Relaxed structures: In0.125Ga0.875As/In0.3125Al0.4375Ga0.25As0.75P0.25 on GaAs(001)

Each layer is strained to the substrate's lattice, and an alloy is one quasirandom cell.

Bulk In0.3125Al0.4375Ga0.25As0.75P0.25, strained in its (001) plane (7 Al, 12 As, 4 Ga, 5 In and 4 P atoms), relaxed in r2SCAN+rVV10:
32
Lattice="7.9917 0 0 0 7.9917 0 0 0 11.6462" pbc="T T T"
Ga 0.036 4.031 0.746
Al 4.02 0.003 0.839
In 3.977 3.995 0.797
In 7.983 7.953 0.782
As 1.89 4.006 2.323
As 6.11 4.004 2.281
As 2.09 7.985 2.296
P 5.915 7.987 2.266
Ga 6.025 1.944 3.65
Ga 1.958 1.982 3.682
Al 1.961 6.015 3.699
Al 6.019 6.053 3.66
P 0.003 1.887 4.999
P 0 6.111 4.998
As 3.982 2.002 5.083
As 3.983 5.987 5.076
Al 0.032 0.003 6.424
In 0.039 3.994 6.417
Al 3.956 4.003 6.502
Al 3.953 7.982 6.51
As 6.021 7.979 7.786
As 5.912 4.008 7.876
As 1.957 7.975 7.975
As 2.08 4.007 8.064
Ga 2.004 1.973 9.438
In 5.988 1.976 9.425
Al 1.964 6.012 9.489
In 6.033 6.014 9.471
As 0.086 2.08 10.933
P 0.094 5.904 10.941
As 3.913 1.88 10.953
As 3.911 6.116 10.957

A superlattice of the two layers (10 Al, 41 As, 27 Ga, 11 In and 7 P atoms), relaxed in r2SCAN:
96
Lattice="7.9917 0 0 0 7.9917 0 0 0 34.739" pbc="T T T"
Ga 0.002 4.016 0.618
Ga 3.996 4.016 0.722
In 0.017 7.98 0.669
Ga 3.983 7.98 0.701
As 1.975 3.997 2.125
As 6.021 4.087 2.067
As 2.081 0.007 2.227
As 5.911 7.9 2.151
Ga 2.005 2.022 3.608
In 5.994 2.02 3.61
Ga 2.003 5.976 3.599
Ga 5.989 5.975 3.607
As 0.003 5.992 5.031
As 3.994 5.975 5.035
As 0.094 1.999 5.117
As 3.907 2.009 5.118
Ga 0.017 4.013 6.493
Ga 3.982 4.009 6.482
Ga 0.017 7.974 6.491
Ga 3.98 7.972 6.482
As 2.017 4.01 7.904
As 5.978 3.996 7.88
As 2 7.978 7.923
As 5.993 7.99 7.901
Ga 2.016 2.011 9.318
Ga 5.978 2.011 9.319
Ga 2.014 5.981 9.318
Ga 5.974 5.979 9.317
As 0.004 2.093 10.698
As 0.011 5.9 10.676
As 3.993 1.987 10.779
As 3.978 6.001 10.759
Ga 0.029 4.011 12.205
Ga 3.978 4.008 12.177
In 0.022 7.98 12.19
Ga 3.976 7.976 12.219
As 5.982 4.079 13.557
As 2.025 3.993 13.672
As 5.915 7.899 13.665
As 2.074 0.002 13.757
Ga 2.024 2.012 15.15
In 5.974 2.026 15.123
Ga 2.025 5.977 15.14
Ga 5.973 5.957 15.108
As 7.98 5.9 16.519
As 0.084 2.084 16.614
As 4.016 6.061 16.571
As 3.916 1.917 16.667
Ga 0.007 4.011 18.082
Al 4.036 7.967 18.113
In 7.957 7.964 18.102
In 3.988 4.014 18.156
As 1.877 4.014 19.639
As 6.108 3.997 19.639
As 2.095 7.96 19.577
P 5.897 7.982 19.591
Ga 6.012 1.932 20.986
Ga 1.959 1.966 20.973
Al 1.955 6.016 21.016
Al 6.017 6.055 20.992
P 0.009 1.88 22.308
P -0.001 6.111 22.321
As 3.966 1.996 22.405
As 3.976 5.985 22.396
Al 0.034 0.002 23.738
In 0.04 3.988 23.737
Al 3.951 4 23.82
Al 3.948 7.978 23.827
As 6.021 7.979 25.093
As 5.908 4.007 25.196
As 1.953 7.972 25.287
As 2.081 4.007 25.389
In 5.986 1.967 26.739
Ga 2.002 1.963 26.752
Al 1.963 6.02 26.806
In 6.031 6.022 26.788
As 0.086 2.079 28.245
As 3.909 1.857 28.268
P 0.096 5.917 28.257
As 3.907 6.15 28.276
Ga 0.045 4.037 29.695
In 3.978 3.998 29.703
Al 4.013 0.012 29.849
In -0.001 7.962 29.755
As 1.917 4.007 31.247
As 6.095 4.014 31.186
As 2.069 0.01 31.318
P 5.935 0.005 31.259
Ga 6.038 1.994 32.598
Al 6.025 6.022 32.604
Ga 1.953 2.034 32.677
Al 1.959 5.98 32.659
P 7.985 5.922 33.942
As 4.013 2.019 34.042
P 7.973 2.077 33.98
As 3.993 5.983 34.014
